Relaxed point defects in Sc4ZnGeS12Ga2 (P21)

Each is one defect in a periodic cell, named by the atoms that it adds and removes. Nearby atoms may have rearranged, and its site needn't be the most stable one. Unless it was free, the lattice is the bulk crystal's, which may come from another functional.

Sc in place of one S atom (Ga8Ge4S47Sc17Zn4, charge +1), loosely relaxed in r2SCAN:
80
Lattice="-7.4184 0 -10.0426 7.4469 0 -10.0377 7.4326 -12.3532 0.0024" pbc="T T T"
S 6.508 -11.104 -19.744
Sc 2.82 -4.89 -18.654
S 0.95 -4.944 -16.855
S 4.663 -4.959 -16.773
Sc 4.626 -7.532 -16.49
S 4.704 -10.124 -16.412
S 8.39 -10.12 -16.422
S 0.943 -1.45 -15.357
Ga 2.799 -9.823 -15.115
Ga 6.544 -9.831 -15.088
Ga 0.952 -3.69 -14.954
Ga 4.648 -3.696 -14.888
S 2.774 -7.562 -14.802
S 6.605 -7.563 -14.516
S -0.898 -4.067 -13.62
S 2.784 -4.052 -13.596
S 6.56 -4.069 -13.586
Sc -0.888 -1.454 -13.619
Sc 2.771 -1.425 -13.607
S 6.501 -11.173 -13.291
S 10.226 -11.153 -13.252
S 2.813 -11.133 -13.261
Sc 8.355 -6.876 -12.507
S 0.939 -1.322 -11.775
S -2.77 -1.255 -11.697
S 4.639 -1.247 -11.696
S 4.532 -8.305 -11.467
Sc 8.31 -11.184 -11.432
Sc 0.884 -11.019 -11.384
Sc 4.711 -10.878 -11.379
Sc 12.122 -10.814 -11.37
S 0.963 -8.397 -11.398
Zn 6.829 -8.54 -10.607
Ge 10.148 -8.306 -10.612
S 8.38 -5.106 -10.444
S 4.63 -4.756 -10.396
S -2.749 -4.749 -10.377
S 0.936 -4.92 -10.272
Ge 2.779 -8.706 -10.168
Zn 8.368 -2.725 -10.077
Zn -0.881 -8.813 -9.99
Ge -2.768 -2.569 -9.874
Zn 0.931 -2.629 -9.914
Ge 4.678 -2.574 -9.888
S 6.563 -10.827 -9.798
S 10.134 -10.496 -9.847
S 2.811 -10.88 -9.646
S -4.629 -2.297 -8.665
Sc 6.503 -4.989 -8.631
Sc -0.871 -4.874 -8.591
Sc 2.752 -4.807 -8.627
S 6.518 -2.367 -8.646
S -0.996 -2.236 -8.569
S 2.892 -2.21 -8.595
S 10.287 -7.44 -8.36
S 6.51 -7.515 -8.347
S 2.801 -7.449 -8.254
S -0.907 -7.442 -8.155
S 4.637 -4.998 -6.755
S 0.958 -4.927 -6.725
Sc 4.79 -7.562 -6.502
Sc 8.357 -7.6 -6.528
S 8.382 -10.215 -6.421
S 4.6 -10.134 -6.359
Sc 0.91 -7.53 -6.39
S 4.632 -1.477 -5.25
S 0.926 -1.404 -5.301
S -2.766 -1.457 -5.234
Ga 6.53 -9.832 -5.101
Ga 2.77 -9.82 -5.016
Ga 4.652 -3.716 -4.873
Ga 0.942 -3.616 -4.888
S 6.55 -7.58 -4.737
S 2.684 -7.55 -4.485
S 2.761 -4.066 -3.546
Sc -0.897 -1.365 -3.532
Sc 2.76 -1.351 -3.548
S 6.492 -11.122 -3.239
S 0.941 -1.259 -1.747
S 4.845 -8.305 -1.478

Sc in place of one S atom (Ga8Ge4S47Sc17Zn4, charge +3), loosely relaxed in r2SCAN:
80
Lattice="-7.4184 0 -10.0426 7.4469 0 -10.0377 7.4326 -12.3532 0.0024" pbc="T T T"
S 6.499 -10.868 -19.868
Sc 2.697 -4.537 -18.45
S 0.908 -4.95 -16.699
S 4.639 -4.952 -16.733
S 4.659 -10.198 -16.55
S 8.399 -10.174 -16.53
Sc 4.697 -7.582 -16.517
Ga 2.823 -9.851 -15.196
Ga 6.507 -9.873 -15.221
S 0.859 -1.584 -15.208
S -2.764 -1.354 -15.199
S 2.783 -7.592 -14.857
S 6.542 -7.625 -14.792
Ga 4.651 -3.698 -14.833
Ga 0.958 -3.799 -14.748
S -1.065 -4.219 -13.557
S 2.815 -4.083 -13.462
S 6.506 -4.096 -13.477
Sc 2.751 -1.444 -13.533
Sc -0.911 -1.373 -13.429
S 2.831 -11.13 -13.315
S 6.504 -11.123 -13.324
S 10.261 -11.136 -13.343
S 0.964 -1.179 -11.693
S 1.041 -8.297 -11.603
S 4.615 -8.333 -11.569
S 8.39 -8.253 -11.621
S -2.781 -1.315 -11.591
S 4.653 -1.173 -11.644
Sc 0.91 -10.96 -11.492
Sc 8.344 -10.951 -11.486
Sc 12.151 -10.903 -11.512
Sc 4.718 -10.978 -11.401
Ge 2.817 -8.643 -10.315
Ge 10.137 -8.484 -10.306
S 4.656 -4.567 -10.329
Zn 6.517 -8.698 -10.213
S 0.834 -4.743 -10.205
S 8.464 -4.727 -10.203
Zn -0.758 -8.607 -10.148
S 6.566 -10.963 -9.778
S 10.286 -10.628 -9.772
Ge -2.774 -2.786 -9.752
Zn 0.859 -2.434 -9.794
Ge 4.665 -2.396 -9.752
Zn 8.412 -2.42 -9.785
S 2.782 -10.786 -9.716
Sc 2.741 -4.667 -8.644
Sc 6.559 -4.73 -8.617
S 2.853 -2.091 -8.49
S 6.45 -2.118 -8.463
S -4.551 -2.037 -8.455
S 2.764 -7.366 -8.439
S 6.56 -7.353 -8.368
S 10.276 -7.259 -8.425
Sc -0.817 -4.628 -8.386
S -1.014 -2.092 -8.433
S -0.97 -7.272 -8.332
Sc 4.687 -7.619 -6.756
S 1.006 -4.966 -6.662
S 4.636 -4.983 -6.74
S 4.646 -10.217 -6.566
Sc 0.821 -7.575 -6.566
Sc 8.402 -7.565 -6.56
S 8.357 -10.161 -6.485
Ga 2.827 -9.933 -5.198
Ga 6.469 -9.929 -5.22
S 1.015 -1.593 -5.173
S -2.778 -1.459 -5.153
Ga 4.649 -3.551 -4.986
S 2.857 -7.593 -4.836
S 6.425 -7.597 -4.766
Ga 0.926 -3.805 -4.715
Sc 4.591 -6.378 -3.49
S 2.94 -4.224 -3.511
Sc -0.871 -1.468 -3.491
Sc 2.792 -1.327 -3.401
S 6.501 -11.124 -3.323
S 0.931 -1.185 -1.658
S 4.598 -8.075 -1.504

Sc in place of one S atom (Ga8Ge4S47Sc17Zn4, charge +5), relaxed in r2SCAN:
80
Lattice="-7.4184 0 -10.0426 7.4469 0 -10.0377 7.4326 -12.3532 0.0024" pbc="T T T"
S 6.505 -10.862 -19.879
Sc 2.61 -4.697 -18.325
S 4.647 -4.949 -16.755
S 4.654 -10.216 -16.597
S 8.412 -10.222 -16.568
S 0.853 -4.985 -16.646
Sc 4.698 -7.619 -16.493
Ga 6.509 -9.916 -15.275
Ga 2.814 -9.877 -15.248
S 0.895 -1.619 -15.231
S -2.763 -1.356 -15.169
S 2.775 -7.62 -14.864
S 6.55 -7.672 -14.792
Ga 4.656 -3.723 -14.807
Ga 0.964 -3.829 -14.69
S -1.065 -4.209 -13.523
Sc -0.846 -1.374 -13.49
Sc 2.778 -1.448 -13.53
S 2.809 -11.135 -13.358
S 6.52 -11.139 -13.369
S 2.831 -4.108 -13.434
S 6.497 -4.12 -13.447
S 10.263 -11.153 -13.346
S 0.962 -1.163 -11.712
S 1.027 -8.261 -11.621
S 4.606 -8.229 -11.587
S 8.382 -8.226 -11.633
S -2.784 -1.238 -11.597
S 4.655 -1.172 -11.637
Sc 0.897 -10.921 -11.519
Sc 8.342 -10.918 -11.512
Sc 12.146 -10.894 -11.51
Sc 4.707 -10.806 -11.524
Ge 2.804 -8.595 -10.336
Ge 10.128 -8.478 -10.327
S 4.662 -4.571 -10.323
Zn 6.508 -8.663 -10.226
Zn -0.77 -8.606 -10.18
S 0.816 -4.742 -10.156
S 8.5 -4.738 -10.161
Zn 0.986 -2.45 -9.868
Zn 8.308 -2.448 -9.864
S 6.511 -10.947 -9.843
S 2.803 -10.755 -9.783
S 10.266 -10.616 -9.781
Ge 4.673 -2.397 -9.752
Ge -2.754 -1.802 -9.5
Sc 6.531 -4.755 -8.594
Sc 2.777 -4.685 -8.618
S 2.87 -2.092 -8.475
S 2.761 -7.368 -8.436
S 6.558 -7.358 -8.364
S 10.266 -7.289 -8.404
S -4.601 -2.051 -8.433
S -0.941 -2.116 -8.414
S 6.451 -2.125 -8.449
S -0.953 -7.313 -8.316
Sc -0.72 -4.801 -8.263
Sc 4.684 -7.665 -6.761
S 4.64 -5.001 -6.716
S 4.645 -10.256 -6.593
S 1.072 -5.014 -6.605
S 8.343 -10.203 -6.525
Sc 0.853 -7.65 -6.531
Sc 8.377 -7.63 -6.537
Ga 2.831 -9.986 -5.217
Ga 6.464 -9.977 -5.241
S 0.981 -1.632 -5.199
S -2.777 -1.489 -5.17
Ga 4.648 -3.558 -4.968
S 2.862 -7.64 -4.836
S 6.417 -7.642 -4.769
Ga 0.925 -3.84 -4.658
Sc 4.593 -6.405 -3.515
S 2.946 -4.217 -3.477
Sc -0.895 -1.471 -3.487
Sc 2.725 -1.325 -3.467
S 6.486 -11.143 -3.332
S 0.937 -1.172 -1.678
S 4.594 -8.054 -1.499

Sc in place of one S atom (Ga8Ge4S47Sc17Zn4, charge -1), relaxed in r2SCAN:
80
Lattice="-7.4184 0 -10.0426 7.4469 0 -10.0377 7.4326 -12.3532 0.0024" pbc="T T T"
S 6.537 -10.939 -19.939
Sc 2.82 -4.661 -18.411
S 8.397 -10.224 -16.66
S 0.956 -4.981 -16.671
S 4.706 -4.972 -16.668
S 4.645 -10.192 -16.619
Sc 4.719 -7.561 -16.56
Ga 6.542 -9.843 -15.369
Ga 2.783 -9.744 -15.326
S 0.975 -1.413 -15.3
S 2.795 -7.541 -14.908
S 6.554 -7.647 -14.841
Ga 4.647 -3.659 -14.815
Ga 0.99 -3.634 -14.839
Sc -0.871 -1.35 -13.606
S 6.583 -11.059 -13.455
S -0.913 -3.964 -13.548
S 2.809 -3.983 -13.489
S 6.525 -3.969 -13.488
Sc 2.822 -1.314 -13.543
S 10.17 -11.053 -13.394
S 2.734 -10.96 -13.418
S -2.896 -1.026 -12.062
S 4.656 -1.028 -11.899
Sc 4.761 -10.788 -11.762
S 0.919 -1.188 -11.688
Sc 12.108 -10.905 -11.615
Sc 0.818 -10.798 -11.61
S 1.012 -8.278 -11.553
S 4.548 -8.263 -11.563
Sc 8.33 -10.97 -11.487
S 8.402 -8.315 -11.536
Sc -4.451 -2.89 -11.104
Ge 10.22 -8.599 -10.293
S 8.52 -4.475 -10.253
Ge 2.787 -8.997 -10.231
Zn 6.436 -8.667 -10.216
Zn -0.911 -8.625 -10.245
S 0.912 -4.76 -10.227
S 4.704 -4.394 -10.171
S -2.75 -4.461 -10.125
S 6.372 -10.999 -9.919
S 10.245 -10.78 -9.79
Zn 0.975 -2.479 -9.756
Zn 8.128 -2.203 -9.538
Ge 4.626 -2.119 -9.465
Ge -2.545 -2.058 -9.345
Sc 2.789 -4.709 -8.585
Sc -0.804 -4.768 -8.473
Sc 6.514 -4.686 -8.502
S 2.806 -7.482 -8.448
S 10.226 -7.361 -8.405
S 6.511 -7.338 -8.37
S -0.938 -7.367 -8.343
S -4.689 -2.16 -8.26
S 2.661 -2.271 -8.162
S -0.738 -2.243 -8.073
S 6.529 -2.245 -7.997
S 4.638 -5.003 -6.668
S 4.633 -10.236 -6.584
S 8.371 -10.185 -6.611
Sc 0.941 -7.584 -6.589
Sc 4.658 -7.595 -6.585
Sc 8.301 -7.551 -6.552
S 0.998 -5.004 -6.609
S 4.727 -1.405 -5.407
Ga 2.776 -9.842 -5.255
Ga 6.508 -9.84 -5.315
S -2.795 -1.45 -5.284
S 0.838 -1.396 -5.298
S 2.793 -7.616 -4.863
Ga 4.726 -3.616 -4.9
S 6.487 -7.638 -4.811
Ga 0.858 -3.61 -4.832
Sc 2.832 -1.106 -3.859
S 2.823 -3.833 -3.513
Sc -1.005 -1.332 -3.52
S 6.526 -11.041 -3.4
S 1.063 -1.13 -1.604
S 4.554 -8.234 -1.531

Sc in place of one S atom (Ga8Ge4S47Sc17Zn4, charge -3), loosely relaxed in r2SCAN:
80
Lattice="-7.4184 0 -10.0426 7.4469 0 -10.0377 7.4326 -12.3532 0.0024" pbc="T T T"
S 6.55 -10.971 -19.83
Sc 2.771 -5.006 -18.619
S 4.663 -4.957 -16.754
S 0.937 -4.921 -16.772
Sc 4.578 -7.546 -16.553
S 4.678 -10.172 -16.499
S 8.41 -10.174 -16.506
S 0.961 -1.469 -15.305
Ga 6.54 -9.872 -15.206
Ga 2.816 -9.838 -15.157
Ga 0.956 -3.693 -14.873
Ga 4.677 -3.704 -14.873
S 2.823 -7.61 -14.722
S 6.563 -7.61 -14.736
S 2.814 -4.083 -13.574
S -0.898 -4.056 -13.549
S 6.54 -4.055 -13.527
Sc -0.86 -1.429 -13.541
Sc 2.787 -1.427 -13.541
S 6.584 -11.208 -13.389
S 10.297 -11.242 -13.341
S 2.887 -11.13 -13.313
Sc 7.766 -7.427 -12.295
S 0.97 -1.345 -11.755
S 0.771 -8.358 -11.748
S 5.443 -8.323 -11.708
S 4.656 -1.257 -11.657
S -2.765 -1.232 -11.665
Sc 8.391 -11.093 -11.48
Sc 4.846 -10.737 -11.465
Sc 0.964 -10.808 -11.433
Sc 12.117 -10.75 -11.44
Ge 9.661 -8.564 -10.968
Ge 2.852 -8.122 -10.654
S 8.305 -5.13 -10.356
S -2.775 -4.763 -10.343
S 4.6 -4.757 -10.292
Zn -0.984 -8.674 -10.225
S 0.959 -4.91 -10.2
Zn 8.34 -2.775 -10.083
Zn 7.029 -8.887 -10.037
S 2.924 -10.394 -9.92
Ge -2.802 -2.578 -9.856
Zn 0.925 -2.62 -9.875
S 6.572 -11.144 -9.777
S 10.169 -10.561 -9.848
Ge 4.652 -2.565 -9.829
Sc 6.508 -4.985 -8.558
Sc -0.894 -4.897 -8.564
S -4.657 -2.339 -8.645
S 6.507 -2.336 -8.619
Sc 2.74 -4.85 -8.465
S -1.022 -2.254 -8.549
S 2.869 -2.193 -8.534
S -0.926 -7.437 -8.259
S 6.461 -7.49 -8.205
S 10.208 -7.451 -8.241
S 2.814 -7.353 -8.137
S 0.893 -4.902 -6.657
S 4.666 -4.937 -6.663
Sc 0.969 -7.555 -6.489
Sc 8.387 -7.557 -6.458
S 8.366 -10.181 -6.425
S 4.637 -10.131 -6.399
Sc 4.649 -7.53 -6.35
S 0.933 -1.421 -5.253
S -2.754 -1.481 -5.203
S 4.661 -1.428 -5.193
Ga 2.78 -9.854 -5.069
Ga 6.517 -9.803 -5.086
Ga 4.665 -3.654 -4.814
Ga 0.94 -3.633 -4.8
S 6.532 -7.573 -4.671
S 2.674 -7.626 -4.553
S 2.795 -4.009 -3.497
Sc -0.888 -1.358 -3.475
Sc 2.765 -1.337 -3.486
S 6.522 -11.163 -3.285
S 0.951 -1.226 -1.703
S 4.652 -8.333 -1.618

Sc in place of one S atom (Ga8Ge4S47Sc17Zn4, charge +2, atomic moments summing to 0.7 μB), relaxed in r2SCAN:
80
Lattice="-7.4184 0 -10.0426 7.4469 0 -10.0377 7.4326 -12.3532 0.0024" pbc="T T T"
S 6.493 -10.846 -19.883
Sc 2.689 -4.582 -18.383
S 0.872 -4.927 -16.667
S 4.673 -4.925 -16.702
S 4.652 -10.188 -16.551
S 8.389 -10.174 -16.537
Sc 4.656 -7.557 -16.511
Ga 2.82 -9.858 -15.191
Ga 6.496 -9.867 -15.221
S 0.858 -1.571 -15.199
S -2.769 -1.367 -15.194
S 2.787 -7.612 -14.803
S 6.541 -7.623 -14.798
Ga 4.664 -3.68 -14.808
Ga 0.949 -3.782 -14.723
S -1.066 -4.204 -13.537
S 2.818 -4.071 -13.451
S 6.517 -4.086 -13.458
Sc 2.748 -1.43 -13.523
S 10.254 -11.141 -13.365
Sc -0.915 -1.365 -13.42
S 2.827 -11.147 -13.313
S 6.49 -11.134 -13.333
S 8.321 -8.311 -11.696
S 0.96 -1.186 -11.698
S 1.043 -8.294 -11.614
S 4.609 -8.337 -11.564
S -2.784 -1.319 -11.58
S 4.654 -1.17 -11.644
Sc 0.899 -10.955 -11.494
Sc 8.349 -10.918 -11.489
Sc 12.138 -10.87 -11.533
Sc 4.718 -10.979 -11.4
Ge 10.133 -8.424 -10.355
Ge 2.809 -8.643 -10.32
S 4.657 -4.569 -10.326
Zn 6.523 -8.704 -10.221
Zn -0.798 -8.578 -10.203
S 0.846 -4.747 -10.2
S 8.479 -4.742 -10.175
S 6.554 -10.97 -9.778
S 10.279 -10.62 -9.827
Zn 0.865 -2.435 -9.8
Ge 4.667 -2.395 -9.757
Zn 8.424 -2.437 -9.77
S 2.774 -10.786 -9.72
Ge -2.778 -2.804 -9.74
Sc 2.746 -4.674 -8.634
Sc 6.559 -4.74 -8.61
S 2.857 -2.095 -8.492
S 6.449 -2.121 -8.464
S 2.765 -7.37 -8.441
S 6.571 -7.35 -8.379
Sc -0.814 -4.637 -8.387
S -4.543 -2.053 -8.44
S -1.006 -2.101 -8.432
S -0.99 -7.272 -8.348
S 10.253 -7.216 -8.309
Sc 4.707 -7.631 -6.764
S 1.006 -4.965 -6.658
S 4.636 -4.99 -6.734
S 4.656 -10.227 -6.571
Sc 0.806 -7.581 -6.576
Sc 8.437 -7.549 -6.555
S 8.375 -10.167 -6.501
Ga 2.827 -9.926 -5.212
Ga 6.495 -9.935 -5.233
S 1.013 -1.589 -5.165
S -2.772 -1.447 -5.139
Ga 4.64 -3.563 -4.972
S 2.858 -7.596 -4.865
S 6.444 -7.619 -4.797
Ga 0.933 -3.801 -4.706
Sc 4.635 -6.418 -3.496
S 2.931 -4.213 -3.498
Sc -0.867 -1.454 -3.476
Sc 2.793 -1.347 -3.388
S 6.507 -11.134 -3.335
S 4.675 -8.104 -1.644
S 0.933 -1.187 -1.64

Sc in place of one S atom (Ga8Ge4S47Sc17Zn4, charge +4, atomic moments summing to 0.6 μB), relaxed in r2SCAN:
80
Lattice="-7.4184 0 -10.0426 7.4469 0 -10.0377 7.4326 -12.3532 0.0024" pbc="T T T"
S 6.503 -10.86 -19.872
Sc 2.632 -4.615 -18.377
S 4.64 -4.945 -16.753
S 0.867 -4.964 -16.672
S 4.655 -10.201 -16.565
S 8.403 -10.194 -16.542
Sc 4.697 -7.597 -16.504
Ga 2.821 -9.858 -15.209
Ga 6.506 -9.886 -15.239
S 0.874 -1.593 -15.222
S -2.764 -1.353 -15.202
S 2.781 -7.599 -14.856
S 6.543 -7.639 -14.791
Ga 4.654 -3.697 -14.831
Ga 0.957 -3.804 -14.72
S -1.069 -4.205 -13.543
S 2.824 -4.088 -13.459
S 6.499 -4.1 -13.47
Sc -0.889 -1.366 -13.463
Sc 2.761 -1.439 -13.536
S 2.826 -11.129 -13.325
S 6.509 -11.125 -13.339
S 10.263 -11.142 -13.341
S 0.959 -1.18 -11.703
S 1.036 -8.283 -11.612
S 4.611 -8.289 -11.571
S 8.392 -8.24 -11.629
S -2.784 -1.258 -11.603
S 4.654 -1.172 -11.647
Sc 0.907 -10.946 -11.498
Sc 8.344 -10.939 -11.494
Sc 12.152 -10.896 -11.51
Sc 4.717 -10.896 -11.438
Ge 2.809 -8.625 -10.321
Ge 10.135 -8.48 -10.315
S 4.657 -4.576 -10.341
Zn 6.522 -8.679 -10.222
Zn -0.762 -8.598 -10.163
S 0.823 -4.748 -10.18
S 8.48 -4.742 -10.186
S 6.552 -10.949 -9.801
S 10.28 -10.621 -9.776
Zn 0.915 -2.445 -9.819
Ge 4.666 -2.404 -9.765
Zn 8.361 -2.441 -9.82
S 2.79 -10.773 -9.739
Ge -2.782 -2.45 -9.677
Sc 6.538 -4.75 -8.615
Sc 2.764 -4.683 -8.639
S 2.865 -2.1 -8.487
S 6.444 -2.131 -8.464
S 2.761 -7.369 -8.435
S 6.561 -7.358 -8.364
S 10.271 -7.271 -8.413
S -0.981 -2.109 -8.422
S -4.596 -2.05 -8.436
S -0.96 -7.286 -8.319
Sc -0.749 -4.712 -8.309
Sc 4.687 -7.642 -6.758
S 4.637 -4.993 -6.737
S 4.648 -10.234 -6.573
S 1.053 -4.986 -6.629
S 8.354 -10.177 -6.496
Sc 0.836 -7.61 -6.545
Sc 8.392 -7.596 -6.545
Ga 2.829 -9.956 -5.204
Ga 6.47 -9.946 -5.224
S 1.001 -1.604 -5.189
S -2.778 -1.463 -5.168
Ga 4.649 -3.551 -4.987
S 2.861 -7.612 -4.835
S 6.422 -7.612 -4.767
Ga 0.929 -3.812 -4.684
Sc 4.592 -6.389 -3.503
S 2.948 -4.215 -3.497
Sc -0.88 -1.462 -3.494
Sc 2.769 -1.319 -3.437
S 6.498 -11.13 -3.324
S 0.936 -1.186 -1.67
S 4.599 -8.061 -1.501

Sc in place of one S atom (Ga8Ge4S47Sc17Zn4, charge -2, atomic moments summing to 0.6 μB), relaxed in r2SCAN:
80
Lattice="-7.4184 0 -10.0426 7.4469 0 -10.0377 7.4326 -12.3532 0.0024" pbc="T T T"
S 6.583 -10.98 -19.812
Sc 2.77 -4.963 -18.657
S 4.637 -4.975 -16.77
S 0.94 -4.938 -16.801
Sc 4.611 -7.571 -16.575
S 4.677 -10.184 -16.512
S 8.402 -10.176 -16.496
S 0.964 -1.466 -15.32
Ga 6.533 -9.881 -15.201
Ga 2.806 -9.848 -15.18
Ga 0.956 -3.693 -14.901
Ga 4.659 -3.703 -14.885
S 2.812 -7.604 -14.8
S 6.559 -7.62 -14.719
S 2.803 -4.071 -13.574
S -0.889 -4.046 -13.561
Sc -0.859 -1.425 -13.557
Sc 2.785 -1.423 -13.557
S 6.528 -4.058 -13.543
S 6.595 -11.198 -13.37
S 10.272 -11.201 -13.289
S 2.892 -11.118 -13.318
Sc 7.781 -7.409 -12.224
S 0.803 -8.358 -11.754
S 5.442 -8.32 -11.716
S 0.971 -1.308 -11.741
S 4.65 -1.262 -11.658
S -2.768 -1.229 -11.679
Sc 4.837 -10.742 -11.462
Sc 8.37 -11.092 -11.425
Sc 0.989 -10.802 -11.433
Sc 12.159 -10.775 -11.409
Ge 9.87 -8.432 -10.7
Ge 2.873 -8.118 -10.619
S 8.287 -5.167 -10.384
S -2.772 -4.761 -10.371
S 4.588 -4.766 -10.309
Zn -0.912 -8.69 -10.206
S 0.95 -4.906 -10.207
Zn 8.318 -2.783 -10.117
Zn 6.988 -8.897 -10.026
S 2.932 -10.396 -9.902
Ge -2.795 -2.577 -9.877
Zn 0.927 -2.616 -9.877
S 10.202 -10.572 -9.824
Ge 4.648 -2.581 -9.838
S 6.561 -11.155 -9.75
S -4.671 -2.339 -8.688
Sc 6.482 -4.99 -8.56
Sc -0.899 -4.891 -8.576
S 6.505 -2.352 -8.631
S -1.03 -2.254 -8.557
Sc 2.732 -4.856 -8.476
S 2.875 -2.194 -8.543
S 10.206 -7.466 -8.329
S -0.921 -7.437 -8.264
S 6.423 -7.497 -8.21
S 2.793 -7.361 -8.106
S 0.883 -4.899 -6.664
S 4.66 -4.941 -6.665
Sc 8.338 -7.585 -6.483
Sc 0.952 -7.548 -6.47
S 8.349 -10.201 -6.435
S 4.604 -10.139 -6.384
Sc 4.626 -7.536 -6.339
S 0.929 -1.42 -5.265
S -2.76 -1.471 -5.207
S 4.67 -1.42 -5.206
Ga 2.755 -9.854 -5.052
Ga 6.496 -9.823 -5.092
Ga 0.941 -3.631 -4.807
Ga 4.668 -3.647 -4.819
S 6.529 -7.589 -4.682
S 2.658 -7.616 -4.536
S 2.798 -4.002 -3.504
Sc -0.88 -1.361 -3.486
Sc 2.767 -1.333 -3.506
S 6.519 -11.155 -3.272
S 0.955 -1.224 -1.717
S 4.694 -8.329 -1.576

Sc in place of one Ge atom (Ga8Ge3S48Sc17Zn4, charge -1), loosely relaxed in r2SCAN:
80
Lattice="-7.4184 0 -10.0426 7.4469 0 -10.0377 7.4326 -12.3532 0.0024" pbc="T T T"
Sc 2.771 -4.732 -18.655
S 4.66 -4.964 -16.781
S 1.008 -4.961 -16.738
S 4.658 -10.197 -16.553
S 8.374 -10.186 -16.568
Sc 4.703 -7.558 -16.514
S 0.933 -1.426 -15.339
Ga 6.517 -9.859 -15.247
Ga 2.813 -9.845 -15.21
Ga 0.97 -3.661 -14.885
Ga 4.657 -3.649 -14.93
S 2.809 -7.606 -14.833
S 6.526 -7.631 -14.771
S -0.899 -4.01 -13.57
S 2.827 -3.974 -13.571
S 6.5 -3.986 -13.579
Sc -0.86 -1.406 -13.581
Sc 2.797 -1.338 -13.646
S 6.495 -11.106 -13.352
S 10.207 -11.079 -13.387
S 2.82 -11.131 -13.336
S 4.64 -1.111 -11.864
S 0.978 -1.203 -11.776
S -2.781 -1.225 -11.696
Sc 12.127 -10.907 -11.577
Sc 0.901 -11.006 -11.497
Sc 8.327 -10.994 -11.504
Sc 4.701 -10.911 -11.463
S 0.993 -8.355 -11.517
S 4.594 -8.311 -11.495
S 8.424 -8.341 -11.526
S -2.765 -4.65 -10.35
Ge 10.223 -8.65 -10.263
S 0.944 -4.812 -10.265
S 8.394 -4.828 -10.264
Zn -0.925 -8.733 -10.154
Ge 2.784 -8.645 -10.234
S 4.678 -4.514 -10.192
Zn 6.53 -8.706 -10.128
Zn 0.939 -2.516 -9.895
Zn 8.382 -2.534 -9.883
S 6.518 -11.004 -9.808
S 13.906 -11.033 -9.846
S 10.248 -10.828 -9.777
Ge -2.749 -2.481 -9.822
S 2.792 -10.825 -9.731
Sc 4.709 -2.136 -9.627
Sc -0.861 -4.803 -8.595
Sc 2.769 -4.655 -8.582
Sc 6.567 -4.743 -8.552
S -4.539 -2.131 -8.564
S -0.981 -2.164 -8.543
S 2.802 -7.388 -8.373
S 10.246 -7.411 -8.379
S 2.643 -2.15 -8.353
S -0.937 -7.395 -8.312
S 6.512 -7.377 -8.291
S 6.725 -2.222 -8.296
S 4.643 -4.957 -6.69
S 0.931 -4.949 -6.705
S 4.647 -10.172 -6.53
S 8.386 -10.19 -6.52
Sc 0.894 -7.563 -6.493
Sc 8.335 -7.567 -6.486
Sc 4.693 -7.535 -6.488
S -2.778 -1.413 -5.324
S 0.933 -1.426 -5.296
Ga 2.788 -9.809 -5.211
Ga 6.513 -9.829 -5.235
S 4.651 -1.414 -5.207
S 2.782 -7.577 -4.812
Ga 0.923 -3.66 -4.844
Ga 4.64 -3.66 -4.84
S 6.517 -7.608 -4.739
Sc -0.927 -1.364 -3.589
S 2.777 -4.006 -3.516
Sc 2.735 -1.39 -3.544
S 6.531 -11.066 -3.351
S 0.912 -1.218 -1.725
S 4.579 -8.279 -1.482

Ga in place of one S atom (Ga9Ge4S47Sc16Zn4, charge +1), loosely relaxed in r2SCAN:
80
Lattice="-7.4184 0 -10.0426 7.4469 0 -10.0377 7.4326 -12.3532 0.0024" pbc="T T T"
Sc 2.867 -4.822 -18.539
S 0.981 -4.952 -16.759
S 4.712 -4.968 -16.732
S 4.69 -10.22 -16.551
S 8.418 -10.224 -16.569
Sc 4.738 -7.59 -16.493
Ga 6.555 -9.898 -15.264
S 0.956 -1.47 -15.347
Ga 2.847 -9.879 -15.211
Ga 0.967 -3.699 -14.866
Ga 4.678 -3.672 -14.875
S 2.837 -7.632 -14.816
S 6.584 -7.673 -14.742
S -0.908 -4.043 -13.574
S 2.824 -4.023 -13.553
S 6.54 -4.029 -13.557
Sc -0.885 -1.438 -13.629
Sc 2.796 -1.405 -13.619
S 6.518 -11.132 -13.354
S 2.8 -11.162 -13.343
S 10.225 -11.126 -13.347
S 0.953 -1.302 -11.777
S -2.774 -1.257 -11.707
S 4.651 -1.219 -11.698
S 4.442 -8.329 -11.558
Sc 8.347 -11.206 -11.527
Sc 0.854 -11.031 -11.475
Sc 4.665 -10.943 -11.513
Sc 12.1 -10.812 -11.455
S 0.935 -8.396 -11.503
Ga 7.936 -7.08 -11.281
Ge 10.213 -8.322 -10.491
S 0.957 -4.877 -10.266
S 8.42 -4.931 -10.271
S -2.759 -4.695 -10.325
S 4.694 -4.687 -10.33
Ge 2.7 -8.715 -10.229
Zn -0.921 -8.763 -10.094
Zn 6.199 -8.683 -10.133
S 6.542 -10.898 -9.874
S 10.129 -10.562 -9.879
Zn 0.936 -2.598 -9.896
Ge 4.677 -2.502 -9.858
Zn 8.383 -2.506 -9.915
S 13.899 -11.055 -9.787
Ge -2.749 -2.521 -9.842
S 2.787 -10.887 -9.736
Sc -0.845 -4.846 -8.573
Sc 2.765 -4.775 -8.609
S -4.572 -2.205 -8.582
S -0.971 -2.181 -8.556
S 2.882 -2.162 -8.577
S 6.485 -2.221 -8.565
Sc 6.531 -4.824 -8.51
S 2.833 -7.446 -8.365
S -0.89 -7.41 -8.271
S 6.558 -7.395 -8.315
S 10.354 -7.403 -8.317
S 0.981 -4.955 -6.717
S 4.646 -4.989 -6.724
S 4.685 -10.211 -6.522
S 8.419 -10.232 -6.515
Sc 0.933 -7.603 -6.472
Sc 8.424 -7.625 -6.49
Sc 4.723 -7.599 -6.445
S 0.933 -1.462 -5.311
S -2.768 -1.434 -5.25
S 4.657 -1.447 -5.26
Ga 2.823 -9.875 -5.205
Ga 6.558 -9.887 -5.209
Ga 4.652 -3.688 -4.858
S 2.82 -7.635 -4.764
S 6.574 -7.649 -4.763
Ga 0.951 -3.687 -4.839
Sc -0.889 -1.394 -3.557
Sc 2.76 -1.401 -3.58
S 2.805 -4.035 -3.523
S 6.48 -11.128 -3.313
S 0.948 -1.252 -1.748
S 4.754 -8.27 -1.534
